Relaxed structures from a DFT study of Te on As's site at the As core of the 30° Shockley partial in GaAs (F-43m)

They can include metastable forms and reference structures, such as a clean host or a free molecule. Learned potentials proposed many of the starting structures, and made any amorphous part.

The defect in the dipole's cell (As287Ga288Te, charge +1), relaxed in r2SCAN:
576
Lattice="21.4436 -19.6645 0.9696 20.3312 19.6645 -0.8532 0 0 16.0337" pbc="T T T"
As 12.497 9.413 -0.357
Ga 28.723 10.215 -0.29
As 17.202 6.134 -0.181
As 24.153 6.119 -0.152
Ga 26.46 6.93 -0.206
As 19.491 9.393 -0.163
As 26.427 9.382 -0.212
Ga 14.835 10.22 -0.23
Ga 21.807 10.201 -0.159
As 14.857 12.678 -0.204
Ga 24.11 13.463 -0.156
As 21.917 2.85 -0.069
Ga 17.277 3.685 -0.116
Ga 24.222 3.667 -0.096
Ga 19.523 6.941 -0.149
As 21.802 12.656 -0.125
Ga 17.189 13.488 -0.132
As 24.124 15.918 -0.084
Ga 22.028 0.399 0.048
As 17.25 15.944 -0.047
Ga 19.579 16.776 -0.023
As 12.968 -0.457 0.145
Ga 15.219 0.413 0.057
Ga 26.861 -2.858 0.239
Ga 12.989 -2.923 0.288
As 29.294 -6.933 0.404
As 31.643 -3.585 0.396
Ga 10.731 -6.321 0.464
Ga 31.623 -6.064 0.497
As 10.761 -3.911 0.464
As 8.392 -7.015 0.59
Ga 6.089 -2.944 0.696
As 6.104 -0.463 0.797
Ga 33.999 -2.806 0.861
Ga 3.875 0.426 0.951
As 41.221 -0.424 1.095
Ga 6.456 3.744 1.086
Ga 38.93 0.412 1.158
As 4.161 2.876 1.188
As 34.161 -0.365 1.278
As 6.627 6.169 1.359
Ga 34.487 3.746 1.505
As 34.525 6.188 1.535
Ga 8.989 6.937 1.548
Ga 11.332 10.26 1.619
As 9.606 -0.654 1.747
As 11.462 2.813 1.676
As 32.189 2.993 1.675
As 13.701 6.137 1.727
Ga 29.909 6.99 1.67
As 29.892 9.43 1.691
Ga 13.782 3.682 1.797
As 27.623 6.13 1.79
Ga 16.032 6.952 1.809
As 16.007 9.407 1.787
As 22.963 9.386 1.842
Ga 18.333 10.215 1.839
Ga 25.273 10.194 1.802
As 25.261 12.647 1.831
As 18.44 2.857 1.914
As 25.384 2.853 1.912
Ga 20.753 3.671 1.923
Ga 27.681 3.674 1.85
As 20.684 6.122 1.864
Ga 22.997 6.933 1.853
As 18.341 12.67 1.875
Ga 20.66 13.484 1.891
As 30.042 -0.41 1.956
Ga 25.521 0.401 2.011
As 20.706 15.941 1.974
Ga 23.022 16.765 1.953
As 16.28 -0.415 2.117
As 23.22 -0.42 2.05
Ga 11.779 0.397 2.086
Ga 18.58 0.409 2.072
As 18.725 -16.789 2.208
Ga 21.032 -15.954 2.174
As 21.042 -3.684 2.192
Ga 16.411 -2.869 2.218
Ga 23.355 -2.87 2.194
As 21.099 -13.5 2.25
Ga 16.494 -12.668 2.311
Ga 23.413 -12.676 2.255
As 16.5 -10.219 2.334
As 23.444 -10.223 2.289
Ga 18.807 -9.403 2.291
Ga 25.767 -9.407 2.333
As 18.787 -6.952 2.274
As 25.765 -6.953 2.308
Ga 21.098 -6.136 2.259
As 14.117 -3.706 2.307
As 28.052 -3.678 2.287
Ga 30.373 -2.821 2.322
Ga 14.155 -6.162 2.351
Ga 28.091 -6.132 2.38
Ga 9.563 -3.045 2.399
Ga 32.169 0.653 2.377
As 30.449 -10.255 2.488
Ga 11.876 -9.447 2.465
As 11.862 -7.003 2.492
As 32.793 -6.931 2.537
Ga 7.233 -6.215 2.609
As 7.248 -3.765 2.658
Ga 7.464 0.197 2.699
Ga 35.137 -6.147 2.758
As 35.19 -3.69 2.843
Ga 37.545 -2.889 2.936
As 2.826 -0.429 2.971
Ga 0.54 0.42 3.033
As 37.789 -0.436 3.145
Ga 35.505 0.367 3.242
Te 7.82 2.828 3.266
As 35.614 2.855 3.459
As 10.188 6.121 3.608
Ga 33.378 6.986 3.559
Ga 10.424 3.676 3.675
Ga 31.084 3.844 3.689
As 31.05 6.258 3.678
Ga 12.528 6.963 3.708
As 12.506 9.427 3.654
Ga 28.737 10.216 3.716
As 28.842 2.858 3.842
As 17.198 6.129 3.831
Ga 26.467 6.943 3.799
As 19.494 9.394 3.845
As 26.433 9.395 3.796
Ga 14.841 10.233 3.78
As 14.851 12.691 3.808
As 14.942 2.857 3.854
As 21.921 2.853 3.937
Ga 17.27 3.676 3.9
Ga 24.224 3.668 3.91
As 24.162 6.122 3.855
Ga 19.521 6.94 3.861
Ga 21.811 10.206 3.85
As 21.816 12.663 3.883
Ga 17.184 13.493 3.882
Ga 24.129 13.475 3.854
As 24.173 15.936 3.927
Ga 22.064 0.402 4.045
Ga 28.914 0.378 3.981
As 17.234 15.947 3.973
Ga 19.56 16.775 3.993
As 19.768 -0.417 4.067
As 26.628 -0.423 4.059
Ga 15.069 0.412 4.092
As 22.176 -16.782 4.173
Ga 17.573 -15.962 4.23
Ga 24.494 -15.935 4.188
As 17.578 -3.689 4.219
As 24.53 -3.691 4.222
Ga 19.88 -2.868 4.187
As 12.741 -0.438 4.203
As 17.636 -13.504 4.298
As 24.569 -13.487 4.268
Ga 19.943 -12.68 4.264
Ga 26.893 -12.674 4.329
As 19.961 -10.224 4.292
Ga 22.275 -9.406 4.29
As 15.327 -6.964 4.34
As 22.263 -6.954 4.272
Ga 17.63 -6.142 4.28
Ga 24.583 -6.142 4.297
Ga 12.943 -2.892 4.3
Ga 26.848 -2.866 4.255
As 13.049 -10.243 4.436
As 26.948 -10.217 4.351
Ga 15.347 -9.413 4.351
As 29.298 -6.931 4.411
As 31.659 -3.583 4.401
Ga 29.284 -9.401 4.464
Ga 10.672 -6.153 4.485
Ga 31.63 -6.063 4.503
As 10.64 -3.671 4.497
As 8.384 -6.999 4.599
Ga 6.162 -2.935 4.719
As 6.404 -0.464 4.824
Ga 34.04 -2.844 4.854
Ga 4.08 0.407 4.934
Ga 32.255 0.648 4.86
As 41.15 -0.424 5.126
Ga 38.861 0.416 5.201
As 4.215 2.873 5.213
As 34.38 -0.432 5.274
Ga 6.496 3.768 5.442
As 6.642 6.196 5.38
Ga 34.509 3.751 5.484
As 34.533 6.192 5.543
As 32.228 2.973 5.638
Ga 9.002 6.95 5.585
Ga 11.335 10.267 5.632
As 13.694 6.128 5.745
Ga 29.903 7.001 5.708
As 29.89 9.438 5.712
As 11.445 2.792 5.78
Ga 13.779 3.669 5.841
Ga 27.672 3.679 5.828
As 27.618 6.135 5.798
Ga 16.028 6.947 5.82
As 16.006 9.403 5.794
Ga 18.333 10.212 5.847
Ga 25.272 10.191 5.812
As 25.258 12.642 5.847
As 30.244 -0.352 5.95
As 18.447 2.859 5.922
As 25.377 2.853 5.921
Ga 20.758 3.671 5.93
As 20.687 6.123 5.871
Ga 22.999 6.932 5.859
As 22.963 9.385 5.85
As 18.345 12.667 5.879
Ga 20.665 13.485 5.895
Ga 23.029 16.776 5.949
Ga 18.6 0.409 6.045
Ga 25.484 0.4 6.049
As 20.715 15.942 5.972
As 16.308 -0.421 6.065
As 23.193 -0.423 6.077
As 18.711 -16.785 6.22
Ga 21.022 -15.951 6.188
As 21.039 -3.686 6.207
Ga 16.413 -2.874 6.212
Ga 23.35 -2.872 6.206
As 21.095 -13.497 6.262
Ga 16.5 -12.665 6.318
Ga 23.409 -12.667 6.277
As 16.502 -10.216 6.347
As 23.445 -10.215 6.299
Ga 18.808 -9.402 6.302
Ga 25.77 -9.4 6.345
As 18.785 -6.951 6.288
As 25.774 -6.944 6.316
Ga 14.161 -6.164 6.346
Ga 21.096 -6.137 6.271
As 14.12 -3.71 6.286
As 28.075 -3.659 6.291
Ga 30.401 -2.783 6.32
Ga 11.643 0.367 6.278
Ga 11.876 -9.449 6.44
As 11.866 -7.007 6.435
Ga 28.103 -6.118 6.387
As 30.453 -10.246 6.496
As 32.792 -6.926 6.55
Ga 7.229 -6.225 6.631
Ga 9.524 -3.015 6.62
As 7.228 -3.783 6.713
Ga 35.133 -6.142 6.779
As 35.175 -3.685 6.879
As 2.867 -0.418 6.912
Ga 7.36 0.429 6.945
Ga 37.526 -2.876 6.958
Ga 0.575 0.422 6.989
As 37.705 -0.417 7.201
As 9.525 -0.617 7.251
Ga 35.409 0.444 7.333
As 7.768 2.848 7.324
As 35.597 2.901 7.48
As 10.165 6.1 7.623
Ga 33.37 6.991 7.566
Ga 10.161 3.63 7.66
Ga 31.085 3.725 7.674
As 31.07 6.177 7.676
Ga 12.505 6.948 7.719
As 12.499 9.417 7.662
Ga 28.724 10.217 7.728
As 28.814 2.882 7.839
As 17.205 6.137 7.84
Ga 26.46 6.931 7.811
As 26.428 9.383 7.806
Ga 14.837 10.222 7.788
As 14.858 12.68 7.813
Ga 29 0.438 7.913
As 14.971 2.856 7.873
As 21.917 2.85 7.949
Ga 17.282 3.687 7.91
Ga 24.223 3.668 7.921
As 24.154 6.12 7.866
Ga 19.526 6.944 7.869
As 19.494 9.396 7.855
Ga 21.81 10.206 7.859
As 21.806 12.661 7.893
Ga 17.19 13.49 7.885
Ga 24.115 13.472 7.863
As 24.136 15.929 7.937
As 26.7 -0.411 8.035
As 17.251 15.945 7.97
Ga 19.58 16.777 7.996
As 19.726 -0.416 8.085
Ga 15.226 0.414 8.076
Ga 22.029 0.399 8.065
As 22.177 -16.782 8.176
Ga 17.574 -15.957 8.247
Ga 24.494 -15.946 8.2
As 17.561 -3.685 8.23
As 24.54 -3.683 8.228
Ga 19.866 -2.866 8.197
As 12.979 -0.458 8.168
As 17.634 -13.5 8.31
As 24.581 -13.492 8.272
Ga 19.942 -12.678 8.276
As 19.965 -10.223 8.301
Ga 22.279 -9.403 8.302
As 22.269 -6.95 8.28
Ga 17.618 -6.139 8.29
Ga 24.589 -6.136 8.304
Ga 12.991 -2.922 8.307
Ga 26.861 -2.857 8.255
Ga 26.905 -12.663 8.357
As 13.028 -10.223 8.444
As 26.946 -10.209 8.365
Ga 15.335 -9.412 8.36
As 15.312 -6.959 8.352
As 29.294 -6.93 8.422
As 31.643 -3.583 8.413
Ga 29.284 -9.4 8.475
Ga 10.73 -6.311 8.483
Ga 31.624 -6.062 8.515
As 10.759 -3.899 8.489
As 8.394 -7.013 8.609
Ga 6.097 -2.908 8.73
Ga 33.999 -2.805 8.878
As 6.138 -0.429 8.865
Ga 3.9 0.444 8.979
As 41.222 -0.423 9.113
Ga 38.931 0.413 9.175
As 4.214 2.887 9.223
As 34.161 -0.365 9.294
Ga 6.571 3.695 9.307
As 6.635 6.152 9.391
Ga 34.486 3.746 9.521
As 34.524 6.188 9.551
Ga 8.979 6.944 9.587
Ga 11.331 10.262 9.64
As 11.433 2.813 9.715
As 32.188 2.993 9.691
As 13.696 6.136 9.747
Ga 29.91 6.99 9.687
As 29.893 9.429 9.708
As 9.585 -0.624 9.777
Ga 13.753 3.682 9.825
As 27.624 6.13 9.806
Ga 16.027 6.951 9.828
As 16.005 9.405 9.805
Ga 25.273 10.196 9.819
As 25.263 12.649 9.848
As 18.443 2.858 9.936
As 25.385 2.853 9.928
Ga 20.755 3.671 9.942
Ga 27.682 3.674 9.867
As 20.685 6.123 9.882
Ga 22.998 6.934 9.871
As 22.964 9.387 9.859
Ga 18.331 10.215 9.857
As 18.341 12.67 9.892
Ga 20.66 13.486 9.908
As 30.042 -0.409 9.972
Ga 25.522 0.401 10.028
As 20.708 15.942 9.991
Ga 23.022 16.771 9.97
As 16.283 -0.415 10.136
As 23.22 -0.42 10.067
Ga 11.767 0.395 10.096
Ga 18.582 0.409 10.091
As 18.722 -16.788 10.226
Ga 21.028 -15.953 10.196
As 21.043 -3.684 10.209
Ga 16.411 -2.869 10.236
Ga 23.355 -2.87 10.21
As 21.1 -13.499 10.269
Ga 16.493 -12.668 10.328
Ga 23.416 -12.676 10.282
As 23.445 -10.221 10.308
Ga 18.807 -9.403 10.307
As 18.787 -6.951 10.291
As 25.764 -6.948 10.327
Ga 21.098 -6.135 10.275
As 14.118 -3.706 10.325
As 28.052 -3.676 10.304
Ga 30.373 -2.82 10.339
As 16.5 -10.218 10.351
Ga 25.765 -9.4 10.357
Ga 14.156 -6.161 10.369
Ga 28.091 -6.13 10.398
Ga 9.556 -3.016 10.419
Ga 32.169 0.653 10.394
As 30.449 -10.249 10.507
Ga 11.876 -9.446 10.481
As 11.863 -7.002 10.508
As 32.794 -6.93 10.555
Ga 7.234 -6.208 10.626
As 7.251 -3.761 10.678
Ga 35.137 -6.146 10.776
Ga 7.495 0.411 10.751
As 35.189 -3.69 10.86
Ga 37.544 -2.889 10.953
As 2.829 -0.426 10.985
Ga 0.544 0.422 11.049
As 37.787 -0.436 11.16
Ga 35.504 0.367 11.259
As 7.799 2.824 11.277
As 35.611 2.855 11.476
Ga 10.171 3.595 11.636
As 10.166 6.078 11.617
Ga 33.378 6.986 11.576
Ga 31.084 3.844 11.706
As 31.05 6.258 11.695
Ga 12.497 6.939 11.723
As 12.497 9.41 11.67
Ga 28.738 10.214 11.731
As 17.195 6.127 11.847
Ga 26.468 6.942 11.816
As 26.433 9.394 11.812
Ga 14.831 10.224 11.797
As 14.847 12.685 11.825
As 14.931 2.855 11.87
As 28.842 2.858 11.859
Ga 17.261 3.674 11.917
Ga 24.225 3.668 11.927
As 24.162 6.122 11.872
Ga 19.519 6.939 11.878
As 19.492 9.393 11.862
Ga 21.81 10.207 11.867
As 21.816 12.664 11.899
Ga 17.179 13.489 11.898
Ga 24.129 13.48 11.869
As 24.178 15.941 11.94
Ga 28.914 0.378 11.998
As 21.923 2.852 11.954
As 17.231 15.944 11.99
Ga 19.557 16.773 12.007
As 19.769 -0.418 12.085
As 26.628 -0.422 12.076
Ga 15.061 0.411 12.108
Ga 22.064 0.402 12.062
As 22.176 -16.781 12.188
Ga 17.568 -15.961 12.246
Ga 24.5 -15.947 12.199
As 17.578 -3.69 12.236
As 24.529 -3.688 12.239
Ga 19.88 -2.869 12.204
As 12.735 -0.436 12.216
As 17.634 -13.503 12.315
As 24.578 -13.493 12.285
Ga 19.941 -12.679 12.28
As 19.96 -10.223 12.309
Ga 22.274 -9.405 12.307
As 22.262 -6.952 12.289
Ga 17.63 -6.141 12.297
Ga 24.581 -6.138 12.315
Ga 12.941 -2.888 12.317
Ga 26.848 -2.865 12.272
Ga 26.907 -12.675 12.35
As 26.947 -10.216 12.37
Ga 15.347 -9.413 12.367
As 15.327 -6.964 12.357
As 29.297 -6.928 12.429
As 31.66 -3.582 12.418
As 13.05 -10.244 12.452
Ga 29.281 -9.398 12.481
Ga 10.672 -6.151 12.499
Ga 31.629 -6.062 12.52
As 10.639 -3.669 12.509
As 8.386 -7.002 12.613
Ga 6.165 -2.912 12.727
As 6.41 -0.444 12.815
Ga 34.04 -2.844 12.871
Ga 4.084 0.415 12.945
Ga 32.255 0.648 12.877
As 41.146 -0.426 13.138
Ga 38.858 0.416 13.216
As 4.24 2.872 13.214
As 34.38 -0.432 13.291
Ga 6.584 3.683 13.255
As 6.643 6.143 13.38
Ga 34.508 3.751 13.501
As 34.533 6.191 13.56
Ga 8.982 6.941 13.573
Ga 11.33 10.262 13.645
As 11.387 2.786 13.741
As 32.227 2.973 13.655
Ga 29.904 7 13.725
As 29.89 9.437 13.728
Ga 13.73 3.655 13.839
Ga 27.673 3.679 13.846
As 13.682 6.117 13.756
As 27.618 6.135 13.815
Ga 16.017 6.939 13.835
As 16 9.396 13.81
Ga 25.27 10.189 13.828
As 18.446 2.857 13.935
As 25.378 2.853 13.938
Ga 20.757 3.67 13.946
As 20.686 6.122 13.887
Ga 22.998 6.931 13.875
As 22.961 9.383 13.866
Ga 18.328 10.208 13.863
As 25.256 12.639 13.861
As 18.342 12.663 13.895
Ga 20.661 13.482 13.911
As 30.244 -0.352 13.967
As 20.711 15.939 13.987
Ga 23.025 16.772 13.959
As 16.303 -0.421 14.081
As 23.193 -0.423 14.095
Ga 18.597 0.408 14.062
Ga 25.484 0.4 14.067
As 18.706 -16.786 14.235
Ga 21.015 -15.951 14.197
As 21.039 -3.686 14.224
Ga 16.412 -2.874 14.228
Ga 23.35 -2.871 14.224
As 21.094 -13.497 14.276
Ga 16.499 -12.665 14.335
Ga 23.41 -12.669 14.284
As 23.445 -10.215 14.314
Ga 18.807 -9.402 14.319
As 18.785 -6.951 14.306
As 25.773 -6.941 14.332
Ga 21.096 -6.137 14.288
As 14.119 -3.71 14.301
As 28.075 -3.658 14.308
Ga 30.401 -2.783 14.337
Ga 11.63 0.382 14.288
As 16.501 -10.216 14.364
Ga 25.768 -9.396 14.357
As 11.866 -7.01 14.447
Ga 14.161 -6.164 14.362
Ga 28.102 -6.117 14.404
As 30.45 -10.252 14.51
Ga 11.877 -9.452 14.455
As 32.79 -6.93 14.566
Ga 7.228 -6.231 14.641
Ga 9.524 -3.025 14.631
As 7.226 -3.79 14.714
Ga 35.131 -6.145 14.795
As 35.174 -3.687 14.896
As 2.857 -0.423 14.914
Ga 7.355 0.419 14.936
Ga 37.525 -2.877 14.974
Ga 0.567 0.42 15
As 37.704 -0.418 15.217
As 9.518 -0.628 15.259
As 7.766 2.844 15.268
Ga 35.409 0.444 15.351
As 35.597 2.901 15.497
As 10.161 6.094 15.62
Ga 33.37 6.991 15.583
Ga 10.154 3.626 15.651
Ga 31.085 3.725 15.692
As 31.07 6.177 15.693
Ga 12.502 6.943 15.73
Ga 29 0.438 15.931
As 14.964 2.852 15.867
As 28.814 2.882 15.857
As 19.725 -0.416 16.102
As 26.7 -0.411 16.052
As 22.17 -16.784 16.181
Ga 24.485 -15.947 16.173
As 17.56 -3.685 16.247
As 24.54 -3.683 16.245
Ga 19.866 -2.867 16.214
Ga 17.574 -15.957 16.263
As 17.634 -13.5 16.326
As 24.577 -13.495 16.28
Ga 19.941 -12.678 16.29
Ga 26.905 -12.673 16.334
As 19.965 -10.223 16.318
Ga 22.278 -9.403 16.316
As 22.269 -6.951 16.297
Ga 17.617 -6.139 16.308
Ga 24.589 -6.136 16.321
As 26.946 -10.217 16.372
Ga 15.335 -9.412 16.377
As 15.311 -6.96 16.368
As 13.028 -10.224 16.461
Ga 29.282 -9.404 16.485
